Relaxed structures: NaGaGeO4

In NaGaGeO4, every Ge atom was replaced by Si, Sn or Pb. Each began in the structure of NaGaGeO4, and the atoms and the lattice relaxed within its symmetry.

NaGaGeO4 (I-4), relaxed in MS0 (VASP):
{"group": "I-4", "cell": {"a": 5.067, "c": 7.725}, "sites": [["Ga", "2d", 0, 0.5, 0.75], ["Ge", "2b", 0, 0, 0.5], ["Na", "2a", 0, 0, 0], ["O", "8g", 0.1615, 0.2437, 0.6212]]}

NaGaSiO4 (I-4), relaxed in HSE06 (VASP):
{"group": "I-4", "cell": {"a": 4.971, "c": 7.763}, "sites": [["Ga", "2d", 0, 0.5, 0.75], ["Na", "2a", 0, 0, 0], ["O", "8g", 0.1416, 0.234, 0.6159], ["Si", "2b", 0, 0, 0.5]]}

NaGaSiO4 (I-4), relaxed in MS0 (VASP):
{"group": "I-4", "cell": {"a": 4.911, "c": 7.789}, "sites": [["Ga", "2d", 0, 0.5, 0.75], ["Na", "2a", 0, 0, 0], ["O", "8g", 0.1478, 0.2344, 0.6157], ["Si", "2b", 0, 0, 0.5]]}

NaGaSnO4 (I-4), relaxed in HSE06 (VASP):
{"group": "I-4", "cell": {"a": 5.301, "c": 8.12}, "sites": [["Ga", "2d", 0, 0.5, 0.75], ["Na", "2a", 0, 0, 0], ["O", "8g", 0.1675, 0.2662, 0.6244], ["Sn", "2b", 0, 0, 0.5]]}

NaGaPbO4 (I-4), relaxed in PBEsol (Quantum ESPRESSO):
{"group": "I-4", "cell": {"a": 5.457, "c": 7.821}, "sites": [["Ga", "2d", 0, 0.5, 0.75], ["Na", "2a", 0, 0, 0], ["O", "8g", 0.1847, 0.2741, 0.6304], ["Pb", "2b", 0, 0, 0.5]]}

NaGaPbO4 (I-4), relaxed in r2SCAN (VASP):
{"group": "I-4", "cell": {"a": 5.449, "c": 7.79}, "sites": [["Ga", "2d", 0, 0.5, 0.75], ["Na", "2a", 0, 0, 0], ["O", "8g", 0.1862, 0.2759, 0.6294], ["Pb", "2b", 0, 0, 0.5]]}

NaGaPbO4 (I-4), relaxed in MS0 (VASP):
{"group": "I-4", "cell": {"a": 5.41, "c": 7.923}, "sites": [["Ga", "2d", 0, 0.5, 0.75], ["Na", "2a", 0, 0, 0], ["O", "8g", 0.1868, 0.2781, 0.6295], ["Pb", "2b", 0, 0, 0.5]]}

NaGaPbO4 (I-4), relaxed in LDA (SIESTA) (doubtful: it relaxed to a cell whose proportions differ from the given one's by over 8%):
{"group": "I-4", "cell": {"a": 5.438, "c": 7.366}, "sites": [["Ga", "2d", 0, 0.5, 0.75], ["Na", "2a", 0, 0, 0], ["O", "8g", 0.1985, 0.2716, 0.6375], ["Pb", "2b", 0, 0, 0.5]]}

NaGaPbO4 (I-4), held on the lattice of NaGaGeO4, relaxed in HSE06 (VASP):
{"group": "I-4", "cell": {"a": 5.092, "c": 7.85}, "sites": [["Ga", "2d", 0, 0.5, 0.75], ["Na", "2a", 0, 0, 0], ["O", "8g", 0.2062, 0.2673, 0.6365], ["Pb", "2b", 0, 0, 0.5]]}

NaGaPbO4 (I-4), held on the lattice of NaGaGeO4, relaxed in PBEsol (Quantum ESPRESSO):
{"group": "I-4", "cell": {"a": 5.125, "c": 7.659}, "sites": [["Ga", "2d", 0, 0.5, 0.75], ["Na", "2a", 0, 0, 0], ["O", "8g", 0.2128, 0.263, 0.6417], ["Pb", "2b", 0, 0, 0.5]]}

NaGaPbO4 (I-4), held on the lattice of NaGaGeO4, relaxed in r2SCAN (VASP):
{"group": "I-4", "cell": {"a": 5.097, "c": 7.689}, "sites": [["Ga", "2d", 0, 0.5, 0.75], ["Na", "2a", 0, 0, 0], ["O", "8g", 0.2145, 0.2649, 0.6406], ["Pb", "2b", 0, 0, 0.5]]}

NaGaPbO4 (I-4), held on the lattice of NaGaGeO4, relaxed in MS0 (VASP):
{"group": "I-4", "cell": {"a": 5.066, "c": 7.726}, "sites": [["Ga", "2d", 0, 0.5, 0.75], ["Na", "2a", 0, 0, 0], ["O", "8g", 0.2162, 0.2665, 0.6411], ["Pb", "2b", 0, 0, 0.5]]}

NaGaPbO4 (I-4), held on the lattice of NaGaGeO4, relaxed in LDA (SIESTA) (doubtful: it relaxed to a cell whose proportions differ from the given one's by over 8%):
{"group": "I-4", "cell": {"a": 5.108, "c": 7.227}, "sites": [["Ga", "2d", 0, 0.5, 0.75], ["Na", "2a", 0, 0, 0], ["O", "8g", 0.2252, 0.259, 0.6512], ["Pb", "2b", 0, 0, 0.5]]}
